Relaxed structures from a DFT study of the etch step SOCl2(g) → Cl (on 1 Mg) + SOCl (on 2 Mg and 1 O) (SOCl2 breaking its S-Cl bond) on bare MgO(100)

They can include metastable forms, forms that only their symmetry keeps from distorting, and reference structures, such as a clean host or a free molecule. Many lattices were held, and may come from another functional. Learned potentials proposed many of the starting structures, and made any amorphous part.

A slab (2 Cl, 48 Mg, 49 O and 1 S atoms), relaxed in r2SCAN+rVV10 with the first 32 atoms held:
100
Lattice="11.8655 0 0 0 11.8655 0 0 0 22.5" pbc="T T F"
O 1.464 1.476 6
O 4.431 1.476 6
O 7.397 1.476 6
O 10.364 1.476 6
Mg 2.948 2.96 6.04
Mg 5.915 2.96 6.04
Mg 8.881 2.96 6.04
Mg 11.847 2.96 6.04
O 1.464 4.442 6
O 4.431 4.442 6
O 7.397 4.442 6
O 10.364 4.442 6
Mg 2.948 5.926 6.04
Mg 5.915 5.926 6.04
Mg 8.881 5.926 6.04
Mg 11.847 5.926 6.04
O 1.464 7.408 6
O 4.431 7.408 6
O 7.397 7.408 6
O 10.364 7.408 6
Mg 2.948 8.892 6.04
Mg 5.915 8.892 6.04
Mg 8.881 8.892 6.04
Mg 11.847 8.892 6.04
O 1.464 10.375 6
O 4.431 10.375 6
O 7.397 10.375 6
O 10.364 10.375 6
Mg 2.948 11.859 6.04
Mg 5.915 11.859 6.04
Mg 8.881 11.859 6.04
Mg 11.847 11.859 6.04
Mg 1.449 1.47 7.999
O 0.015 0.024 8.147
O 2.924 0.023 8.15
Mg 4.429 1.477 8.136
Mg 7.404 1.473 8.109
O 5.907 2.958 8.114
O 8.884 2.96 8.112
Mg 1.463 4.436 8.144
Mg 7.4 4.445 8.113
Mg 4.441 4.455 8.113
Mg 10.351 4.453 8.112
O 2.949 5.92 8.112
O 5.918 5.928 8.103
O 8.875 5.928 8.103
O 11.847 5.919 8.111
Mg 1.46 7.415 8.111
Mg 4.434 7.408 8.111
Mg 7.401 7.412 8.104
Mg 10.362 7.416 8.115
O 2.955 8.895 8.108
O 5.915 8.888 8.106
O 8.872 8.883 8.098
O 11.851 8.89 8.112
Mg 1.442 10.382 8.144
Mg 4.447 10.356 8.103
Mg 7.406 10.37 8.113
Mg 10.369 10.379 8.123
O 5.907 11.855 8.11
O 8.877 11.862 8.11
Mg 10.379 1.456 8.159
O 0.009 2.933 8.17
O 2.92 2.928 8.173
O 4.405 1.453 10.22
O 7.39 1.474 10.219
O 10.372 1.482 10.222
Mg 5.942 2.962 10.19
Mg 8.859 2.958 10.192
O 1.463 4.426 10.213
O 7.397 4.442 10.219
O 4.477 4.482 10.206
O 10.322 4.481 10.203
Mg 2.95 5.95 10.191
Mg 5.927 5.938 10.185
Mg 8.874 5.938 10.184
Mg 11.84 5.949 10.192
O 1.466 7.406 10.22
O 4.432 7.41 10.219
O 7.396 7.408 10.217
O 10.363 7.404 10.218
Mg 2.946 8.868 10.188
Mg 5.927 8.884 10.187
Mg 8.877 8.887 10.186
Mg 11.838 8.888 10.226
O 4.463 10.344 10.218
O 10.311 10.325 10.152
O 1.501 10.387 10.195
O 7.39 10.373 10.217
Mg 3.05 11.727 10.193
Mg 5.94 11.848 10.186
Mg 8.874 11.845 10.205
Mg 3.082 3.096 10.303
Mg 11.71 3.073 10.28
Mg 11.705 11.703 10.537
O 1.468 1.448 10.935
O 2.834 2.761 12.399
S 1.749 1.774 12.453
Cl 11.836 2.998 12.881
Cl 11.68 11.31 12.878

A slab (2 Cl, 48 Mg, 49 O and 1 S atoms), relaxed in r2SCAN+rVV10 with the first 32 atoms held:
100
Lattice="11.8655 0 0 0 11.8655 0 0 0 22.5" pbc="T T F"
O 1.464 1.476 6
O 4.431 1.476 6
O 7.397 1.476 6
O 10.364 1.476 6
Mg 2.948 2.96 6.04
Mg 5.915 2.96 6.04
Mg 8.881 2.96 6.04
Mg 11.847 2.96 6.04
O 1.464 4.442 6
O 4.431 4.442 6
O 7.397 4.442 6
O 10.364 4.442 6
Mg 2.948 5.926 6.04
Mg 5.915 5.926 6.04
Mg 8.881 5.926 6.04
Mg 11.847 5.926 6.04
O 1.464 7.408 6
O 4.431 7.408 6
O 7.397 7.408 6
O 10.364 7.408 6
Mg 2.948 8.892 6.04
Mg 5.915 8.892 6.04
Mg 8.881 8.892 6.04
Mg 11.847 8.892 6.04
O 1.464 10.375 6
O 4.431 10.375 6
O 7.397 10.375 6
O 10.364 10.375 6
Mg 2.948 11.859 6.04
Mg 5.915 11.859 6.04
Mg 8.881 11.859 6.04
Mg 11.847 11.859 6.04
Mg 1.46 1.481 8.119
Mg 4.43 1.476 8.113
Mg 7.399 1.477 8.114
Mg 10.367 1.478 8.119
O 2.951 2.96 8.115
O 5.914 2.959 8.114
O 8.879 2.959 8.113
O 11.846 2.96 8.121
Mg 1.462 4.438 8.119
Mg 4.43 4.443 8.114
Mg 7.398 4.442 8.113
Mg 10.367 4.44 8.118
O 2.949 5.927 8.114
O 5.914 5.926 8.115
O 8.879 5.927 8.113
O 11.847 5.928 8.113
Mg 1.465 7.408 8.113
Mg 4.431 7.407 8.114
Mg 7.398 7.409 8.114
Mg 10.363 7.407 8.113
O 2.949 8.892 8.115
O 5.914 8.892 8.115
O 8.881 8.892 8.115
O 11.846 8.892 8.114
Mg 1.464 10.375 8.113
Mg 4.431 10.376 8.113
Mg 7.398 10.374 8.114
Mg 10.364 10.377 8.114
O 2.949 11.857 8.113
O 5.915 11.858 8.115
O 8.879 11.856 8.114
O 11.847 11.855 8.114
O 1.47 1.469 10.218
O 4.435 1.475 10.233
O 7.396 1.475 10.232
O 10.355 1.469 10.225
Mg 2.945 2.961 10.189
Mg 5.917 2.96 10.184
Mg 8.881 2.96 10.185
Mg 11.843 2.964 10.24
O 4.433 4.441 10.235
O 7.396 4.443 10.231
O 10.356 4.449 10.223
O 1.471 4.451 10.225
Mg 2.948 5.925 10.186
Mg 5.914 5.925 10.187
Mg 8.882 5.925 10.184
Mg 11.845 5.924 10.185
O 1.464 7.409 10.232
O 4.431 7.409 10.232
O 7.397 7.408 10.232
O 10.364 7.41 10.231
Mg 2.947 8.89 10.186
Mg 5.916 8.892 10.187
Mg 8.88 8.891 10.187
Mg 11.848 8.89 10.183
O 1.466 10.371 10.232
O 4.431 10.374 10.232
O 7.397 10.375 10.232
O 10.364 10.372 10.235
Mg 2.949 11.857 10.182
Mg 5.915 11.858 10.186
Mg 8.882 11.859 10.185
Mg 11.844 11.86 10.189
O 0.033 2.902 12.525
Cl 0.527 0.123 13.141
Cl 2.796 2.345 13.151
S 0.744 2.169 13.543

A slab (2 Cl, 48 Mg, 49 O and 1 S atoms), relaxed in r2SCAN+rVV10 with the first 32 atoms held:
100
Lattice="11.8655 0 0 0 11.8655 0 0 0 22.5" pbc="T T F"
O 1.464 1.476 6
O 4.431 1.476 6
O 7.397 1.476 6
O 10.364 1.476 6
Mg 2.948 2.96 6.04
Mg 5.915 2.96 6.04
Mg 8.881 2.96 6.04
Mg 11.847 2.96 6.04
O 1.464 4.442 6
O 4.431 4.442 6
O 7.397 4.442 6
O 10.364 4.442 6
Mg 2.948 5.926 6.04
Mg 5.915 5.926 6.04
Mg 8.881 5.926 6.04
Mg 11.847 5.926 6.04
O 1.464 7.408 6
O 4.431 7.408 6
O 7.397 7.408 6
O 10.364 7.408 6
Mg 2.948 8.892 6.04
Mg 5.915 8.892 6.04
Mg 8.881 8.892 6.04
Mg 11.847 8.892 6.04
O 1.464 10.375 6
O 4.431 10.375 6
O 7.397 10.375 6
O 10.364 10.375 6
Mg 2.948 11.859 6.04
Mg 5.915 11.859 6.04
Mg 8.881 11.859 6.04
Mg 11.847 11.859 6.04
Mg 1.469 1.481 8.109
Mg 4.43 1.48 8.119
Mg 7.397 1.477 8.115
Mg 10.364 1.475 8.119
O 2.946 2.955 8.128
O 5.912 2.957 8.117
O 8.88 2.96 8.113
O 11.851 2.953 8.123
Mg 1.465 4.442 8.119
Mg 4.43 4.444 8.117
Mg 7.396 4.443 8.115
Mg 10.362 4.446 8.114
O 2.948 5.927 8.112
O 5.916 5.926 8.112
O 8.88 5.926 8.114
O 11.844 5.927 8.111
Mg 1.464 7.409 8.113
Mg 4.432 7.405 8.113
Mg 7.398 7.409 8.114
Mg 10.363 7.409 8.115
O 2.948 8.893 8.112
O 5.916 8.89 8.111
O 8.882 8.893 8.114
O 11.846 8.894 8.115
Mg 1.459 10.371 8.112
Mg 4.44 10.367 8.104
Mg 7.399 10.373 8.114
Mg 10.363 10.377 8.117
O 2.947 11.857 8.108
O 5.914 11.858 8.114
O 8.881 11.858 8.114
O 11.853 11.863 8.124
Mg 2.977 11.809 10.139
O 4.425 1.461 10.237
O 7.395 1.475 10.228
O 10.361 1.481 10.221
Mg 2.962 3.014 10.245
Mg 5.918 2.962 10.195
Mg 8.875 2.961 10.188
Mg 11.827 2.982 10.197
O 7.397 4.443 10.227
O 10.358 4.446 10.228
O 1.453 4.453 10.211
O 4.44 4.452 10.22
Mg 2.946 5.933 10.19
Mg 5.914 5.926 10.189
Mg 8.88 5.927 10.19
Mg 11.845 5.93 10.188
O 1.464 7.412 10.226
O 4.431 7.409 10.226
O 7.397 7.408 10.227
O 10.364 7.41 10.228
Mg 2.949 8.882 10.188
Mg 5.917 8.888 10.188
Mg 8.879 8.891 10.191
Mg 11.848 8.89 10.191
O 1.469 10.378 10.228
O 4.437 10.365 10.216
O 7.398 10.375 10.227
O 10.362 10.374 10.231
Mg 11.825 11.846 10.217
Mg 5.921 11.853 10.191
Mg 8.879 11.861 10.189
O 1.472 1.465 10.268
S 2.403 1.228 12.5
O 2.66 2.656 12.481
Cl 0.402 0.931 13.13
Cl 3.313 0.615 14.327

A slab (2 Cl, 48 Mg, 49 O and 1 S atoms), relaxed in r2SCAN+rVV10 with the first 32 atoms held:
100
Lattice="11.8655 0 0 0 11.8655 0 0 0 22.5" pbc="T T F"
O 1.464 1.476 6
O 4.431 1.476 6
O 7.397 1.476 6
O 10.364 1.476 6
Mg 2.948 2.96 6.04
Mg 5.915 2.96 6.04
Mg 8.881 2.96 6.04
Mg 11.847 2.96 6.04
O 1.464 4.442 6
O 4.431 4.442 6
O 7.397 4.442 6
O 10.364 4.442 6
Mg 2.948 5.926 6.04
Mg 5.915 5.926 6.04
Mg 8.881 5.926 6.04
Mg 11.847 5.926 6.04
O 1.464 7.408 6
O 4.431 7.408 6
O 7.397 7.408 6
O 10.364 7.408 6
Mg 2.948 8.892 6.04
Mg 5.915 8.892 6.04
Mg 8.881 8.892 6.04
Mg 11.847 8.892 6.04
O 1.464 10.375 6
O 4.431 10.375 6
O 7.397 10.375 6
O 10.364 10.375 6
Mg 2.948 11.859 6.04
Mg 5.915 11.859 6.04
Mg 8.881 11.859 6.04
Mg 11.847 11.859 6.04
O 2.941 0.004 8.123
O 11.856 -0.001 8.129
Mg 1.455 1.48 8.108
Mg 4.434 1.474 8.114
Mg 7.399 1.477 8.113
Mg 10.365 1.477 8.125
O 2.943 2.95 8.12
O 5.91 2.959 8.113
O 8.879 2.96 8.111
O 11.854 2.953 8.132
Mg 1.46 4.443 8.119
Mg 4.436 4.448 8.11
Mg 7.399 4.443 8.114
Mg 10.363 4.444 8.117
O 2.951 5.925 8.109
O 5.915 5.926 8.112
O 8.878 5.928 8.11
O 11.848 5.926 8.111
Mg 1.465 7.409 8.111
Mg 4.433 7.408 8.112
Mg 7.399 7.41 8.113
Mg 10.363 7.407 8.113
O 2.952 8.892 8.11
O 5.914 8.892 8.113
O 8.88 8.891 8.112
O 11.846 8.892 8.11
Mg 1.463 10.373 8.116
Mg 4.434 10.373 8.113
Mg 7.399 10.373 8.114
Mg 10.362 10.375 8.115
O 5.911 11.858 8.114
O 8.879 11.855 8.111
O 4.426 1.478 10.233
O 7.392 1.475 10.226
O 10.353 1.471 10.212
Mg 2.975 2.988 10.17
Mg 5.922 2.96 10.188
Mg 8.876 2.96 10.189
O 1.481 4.449 10.214
O 4.438 4.445 10.225
O 7.395 4.442 10.226
O 10.35 4.458 10.213
Mg 2.949 5.931 10.184
Mg 5.917 5.927 10.187
Mg 8.882 5.927 10.187
Mg 11.846 5.93 10.188
O 1.466 7.408 10.224
O 4.432 7.409 10.226
O 7.397 7.408 10.227
O 10.365 7.41 10.225
Mg 2.947 8.887 10.184
Mg 5.918 8.89 10.188
Mg 8.88 8.89 10.187
Mg 11.849 8.887 10.182
O 1.474 10.368 10.208
O 4.435 10.373 10.228
O 7.397 10.375 10.228
O 10.358 10.364 10.224
Mg 2.966 11.835 10.186
Mg 11.821 11.83 10.221
Mg 5.919 11.857 10.189
Mg 8.879 11.86 10.188
O 1.475 1.474 10.342
Mg 11.806 2.998 10.253
O 0.168 2.845 12.442
S 1.22 1.898 12.761
Cl 0.284 11.856 12.944
Cl 1.474 2.199 14.859
